Relaxed structures: Ba4N2HBr

Biaxial strain was applied to Ba4N2HBr in the (0001) plane. Positive strain is tensile. Indices refer to the conventional cell of the ordered crystal (R-3m). The atoms and the rest of the lattice relaxed, so that the only stress is the imposed one.

Ba4N2HBr (R-3m), -1.5% biaxial strain in the (0001) plane, relaxed in r2SCAN:
{"group": "R-3m", "cell": {"a": 4.015, "c": 44.914}, "sites": [["Ba", "6c", 0, 0, 0.11], ["Ba", "6c", 0, 0, 0.3767], ["Br", "3b", 0, 0, 0.5], ["H", "3a", 0, 0, 0], ["N", "6c", 0, 0, 0.2564]]}

Ba4N2HBr (R-3m), -1.5% biaxial strain in the (0001) plane, relaxed in PBEsol:
{"group": "R-3m", "cell": {"a": 3.956, "c": 44.378}, "sites": [["Ba", "6c", 0, 0, 0.1101], ["Ba", "6c", 0, 0, 0.3763], ["Br", "3b", 0, 0, 0.5], ["H", "3a", 0, 0, 0], ["N", "6c", 0, 0, 0.2566]]}

Ba4N2HBr (R-3m), -0.75% biaxial strain in the (0001) plane, relaxed in r2SCAN:
{"group": "R-3m", "cell": {"a": 4.046, "c": 44.684}, "sites": [["Ba", "6c", 0, 0, 0.11], ["Ba", "6c", 0, 0, 0.3767], ["Br", "3b", 0, 0, 0.5], ["H", "3a", 0, 0, 0], ["N", "6c", 0, 0, 0.2565]]}

Ba4N2HBr (R-3m), -0.75% biaxial strain in the (0001) plane, relaxed in PBEsol:
{"group": "R-3m", "cell": {"a": 3.986, "c": 44.143}, "sites": [["Ba", "6c", 0, 0, 0.1101], ["Ba", "6c", 0, 0, 0.3763], ["Br", "3b", 0, 0, 0.5], ["H", "3a", 0, 0, 0], ["N", "6c", 0, 0, 0.2566]]}

Ba4N2HBr (R-3m), +0.75% biaxial strain in the (0001) plane, relaxed in r2SCAN:
{"group": "R-3m", "cell": {"a": 4.107, "c": 44.21}, "sites": [["Ba", "6c", 0, 0, 0.1099], ["Ba", "6c", 0, 0, 0.3767], ["Br", "3b", 0, 0, 0.5], ["H", "3a", 0, 0, 0], ["N", "6c", 0, 0, 0.2565]]}

Ba4N2HBr (R-3m), +0.75% biaxial strain in the (0001) plane, relaxed in PBEsol:
{"group": "R-3m", "cell": {"a": 4.047, "c": 43.657}, "sites": [["Ba", "6c", 0, 0, 0.11], ["Ba", "6c", 0, 0, 0.3762], ["Br", "3b", 0, 0, 0.5], ["H", "3a", 0, 0, 0], ["N", "6c", 0, 0, 0.2566]]}

Ba4N2HBr (R-3m), +1.5% biaxial strain in the (0001) plane, relaxed in r2SCAN:
{"group": "R-3m", "cell": {"a": 4.137, "c": 43.966}, "sites": [["Ba", "6c", 0, 0, 0.1099], ["Ba", "6c", 0, 0, 0.3766], ["Br", "3b", 0, 0, 0.5], ["H", "3a", 0, 0, 0], ["N", "6c", 0, 0, 0.2565]]}

Ba4N2HBr (R-3m), +1.5% biaxial strain in the (0001) plane, relaxed in PBEsol:
{"group": "R-3m", "cell": {"a": 4.077, "c": 43.405}, "sites": [["Ba", "6c", 0, 0, 0.11], ["Ba", "6c", 0, 0, 0.3762], ["Br", "3b", 0, 0, 0.5], ["H", "3a", 0, 0, 0], ["N", "6c", 0, 0, 0.2566]]}

Ba4N2HBr (R-3m), +1.5% biaxial strain in the (0001) plane, other dimensions held, relaxed in r2SCAN:
{"group": "R-3m", "cell": {"a": 4.137, "c": 44.448}, "sites": [["Ba", "6c", 0, 0, 0.11], ["Ba", "6c", 0, 0, 0.3771], ["Br", "3b", 0, 0, 0.5], ["H", "3a", 0, 0, 0], ["N", "6c", 0, 0, 0.2563]]}

Ba4N2HBr (R-3m), +1.5% biaxial strain in the (0001) plane, other dimensions held, relaxed in PBEsol:
{"group": "R-3m", "cell": {"a": 4.077, "c": 43.903}, "sites": [["Ba", "6c", 0, 0, 0.1101], ["Ba", "6c", 0, 0, 0.3767], ["Br", "3b", 0, 0, 0.5], ["H", "3a", 0, 0, 0], ["N", "6c", 0, 0, 0.2564]]}
